Relaxed structures: Fm-3m TiN(100) on F-43m CdSe(100)

4 cells of TiN(100) on 2 of CdSe(100), with [01-1] along [001]; the film is strained by +2.1% and +2.1% in the plane and −0.6% along its normal. The learned potential PET-MAD placed the film on the substrate, for up to three pairs of terminations. DFT then relaxed up to 6 Å on each side of the interface, with the rest of the substrate held and the rest of the film rigid, and the same atoms of each slab alone.

The strained slab of Fm-3m TiN(100) alone (24 N and 24 Ti atoms), relaxed in r2SCAN+rVV10:
48
Lattice="4.3211 4.3211 0 -4.3211 4.3211 0 0 0 24" pbc="T T F"
N 0 0.005 6.733
N -2.16 2.166 6.733
N 2.161 2.166 6.733
N 0 4.327 6.733
Ti 0 2.166 6.886
Ti -2.16 4.326 6.886
Ti 2.161 4.326 6.886
Ti 0 6.487 6.886
N 0 2.166 8.846
N -2.16 4.326 8.846
N 2.161 4.326 8.846
N 0 6.487 8.846
Ti 0 0.006 8.879
Ti -2.16 2.166 8.879
Ti 2.161 2.166 8.879
Ti 0 4.327 8.879
Ti 0 2.166 10.932
Ti -2.16 4.327 10.932
Ti 2.161 4.327 10.932
Ti 0 6.487 10.932
N 0 0.005 10.975
N -2.16 2.166 10.975
N 2.161 2.166 10.975
N 0 4.327 10.975
N 0.002 2.166 13.035
N -2.159 4.327 13.035
N 2.162 4.327 13.035
N 0.002 6.487 13.035
Ti -0.001 0.006 13.06
Ti -2.162 2.167 13.06
Ti 2.16 2.167 13.06
Ti -0.001 4.327 13.06
N 0.002 0.004 15.148
N -2.159 2.165 15.148
Ti 0 2.165 15.128
N 2.162 2.165 15.148
Ti -2.16 4.325 15.128
N 0.002 4.325 15.148
Ti 2.161 4.325 15.128
Ti 0 6.486 15.128
Ti 0.002 0.003 17.109
Ti -2.158 2.164 17.109
Ti 2.163 2.164 17.109
Ti 0.003 4.324 17.109
N 0.003 2.167 17.27
N -2.157 4.327 17.27
N 2.164 4.327 17.27
N 0.003 6.488 17.27

The interface (16 Cd, 24 N, 16 Se and 24 Ti atoms), relaxed in r2SCAN+rVV10:
80
Lattice="4.3211 4.3211 0 -4.3211 4.3211 0 0 0 51.2" pbc="T T F"
Se 2.143 4.314 6.648
Cd 2.156 2.676 8.532
Cd 2.163 5.965 8.522
Se -0.008 2.163 9.985
Se -0.001 6.483 9.978
Cd -4.298 4.322 11.525
Cd -0.021 4.327 11.528
Se -2.16 4.321 13.046
Se 2.16 4.321 13.046
Cd -2.161 2.161 14.574
Cd 2.161 2.161 14.574
Se 0 2.161 16.102
Se 0 6.482 16.102
Cd 0 0 17.629
Cd 0 4.321 17.629
Se -2.16 4.321 19.157
Se 2.16 4.321 19.157
Cd -2.161 2.161 20.685
Cd 2.161 2.161 20.685
Se 0 2.161 22.213
Se 0 6.482 22.213
Cd 0 0 23.74
Cd 0 4.321 23.74
Se -2.16 4.321 25.268
Se 2.16 4.321 25.268
Cd 2.151 2.167 26.755
Cd 2.154 6.46 26.802
Se 0.025 2.232 28.355
Se -0.042 6.547 28.352
Cd -3.988 4.436 29.819
Cd -0.359 4.439 29.828
Se -2.178 3.542 31.395
N -0.016 3.925 34.039
N -2.2 6.1 34.033
N -0.061 8.245 34.037
Ti -2.199 3.947 34.056
N 2.121 6.052 34.066
Ti -0.052 1.761 34.151
Ti 2.121 3.911 34.169
Ti -0.027 6.083 34.152
N -0.04 1.761 36.117
N -2.2 3.922 36.113
Ti -0.079 3.922 36.146
N 2.121 3.919 36.121
Ti -2.2 6.043 36.148
N -0.039 6.082 36.117
Ti 0 8.244 36.146
Ti 2.121 6.119 36.15
Ti -0.04 1.76 38.208
Ti -2.2 3.924 38.211
N -0.036 3.921 38.246
Ti 2.121 3.917 38.216
N -2.2 6.085 38.246
Ti -0.039 6.082 38.208
N 2.121 6.077 38.248
N -0.043 8.242 38.246
N -0.038 1.76 40.311
N -2.198 3.92 40.311
Ti -0.04 3.921 40.337
N 2.123 3.92 40.311
Ti -2.201 6.082 40.337
N -0.038 6.081 40.311
Ti 2.12 6.082 40.337
Ti -0.04 8.242 40.337
Ti -0.039 1.759 42.405
Ti -2.2 3.919 42.405
N -0.038 3.919 42.425
Ti 2.122 3.919 42.405
N -2.198 6.079 42.425
Ti -0.039 6.08 42.405
N 2.123 6.079 42.425
N -0.038 8.24 42.425
Ti -0.037 3.918 44.385
Ti -2.197 6.079 44.385
Ti 2.123 6.079 44.385
Ti -0.037 8.239 44.385
N -0.036 1.76 44.547
N -2.197 3.921 44.547
N 2.124 3.921 44.547
N -0.036 6.081 44.547
